Relaxed point defects in Sc3TiC2 (R-3m)

Each is one defect in a periodic cell, named by the atoms that it adds and removes. Nearby atoms may have rearranged, and its site needn't be the most stable one. Unless it was free, the lattice is the bulk crystal's, which may come from another functional.

O in place of one C atom (C23OSc36Ti12), relaxed in r2SCAN:
72
Lattice="9.7174 5.6103 0 0 -11.2207 0 -6.4783 -3.7402 -10.8669" pbc="T T T"
Sc -4.807 -10.254 -9.53
Sc -1.673 -10.255 -9.531
Sc -3.24 -7.541 -9.53
Sc 3.24 -7.532 -9.516
Sc -4.903 -4.649 -9.516
Sc -1.567 -4.646 -9.53
Sc 1.567 -4.646 -9.53
Sc 0 -1.931 -9.531
Sc 1.665 0.961 -9.517
Ti 0.003 -7.483 -9.177
Ti -3.241 -1.871 -9.177
Ti 3.238 -1.867 -9.177
C -3.241 -11.223 -8.155
C -1.617 -8.416 -8.155
C 1.633 -8.423 -8.19
C 0.002 -5.615 -8.154
C -4.87 -2.812 -8.189
C -1.623 -2.806 -8.155
C 1.621 -2.803 -8.155
C 4.855 -2.801 -8.154
C 3.239 0.016 -8.19
Ti -3.241 -9.35 -7.144
Ti 0 -3.742 -7.144
Ti 3.24 1.871 -7.14
Sc 0.006 -9.291 -6.779
Sc -1.559 -6.583 -6.773
Sc 1.57 -6.585 -6.778
Sc 4.911 -6.58 -6.778
Sc -3.243 -3.677 -6.778
Sc 3.237 -3.669 -6.773
Sc -1.679 -0.969 -6.774
Sc 1.675 -0.959 -6.779
Sc 4.8 -0.959 -6.778
C 0.006 -7.491 -5.433
C -3.239 -1.87 -5.433
C 3.233 -1.859 -5.433
Sc -1.56 -8.392 -4.089
Sc 1.564 -8.391 -4.088
Sc 0.003 -5.681 -4.094
Sc 6.482 -5.673 -4.089
Sc -1.672 -2.77 -4.089
Sc 1.67 -2.766 -4.089
Sc 4.799 -2.767 -4.094
Sc 3.233 -0.06 -4.088
Sc 4.918 2.839 -4.093
Ti 3.239 -5.609 -3.723
Ti -0.001 -0.001 -3.727
Ti 6.48 -0.001 -3.723
C 0 -9.366 -2.677
C -1.616 -6.549 -2.713
C 1.618 -6.548 -2.712
C 4.862 -6.545 -2.712
C 3.237 -3.735 -2.713
C 1.606 -0.928 -2.677
C 4.856 -0.935 -2.712
C 6.48 1.873 -2.712
C 8.109 4.682 -2.678
Ti 0.001 -7.484 -1.69
Ti 3.237 -1.868 -1.69
Ti 6.48 3.741 -1.69
Sc 8.142 -4.702 -1.351
Sc -0.001 -1.819 -1.351
Sc 1.574 0.909 -1.35
Sc 3.239 -7.419 -1.336
Sc 1.672 -4.705 -1.337
Sc 4.806 -4.704 -1.337
Sc 6.479 -1.81 -1.337
Sc 4.912 0.904 -1.336
Sc 8.046 0.904 -1.337
C 3.239 -5.609 0
O 0 0 0
C 6.479 -0.001 0
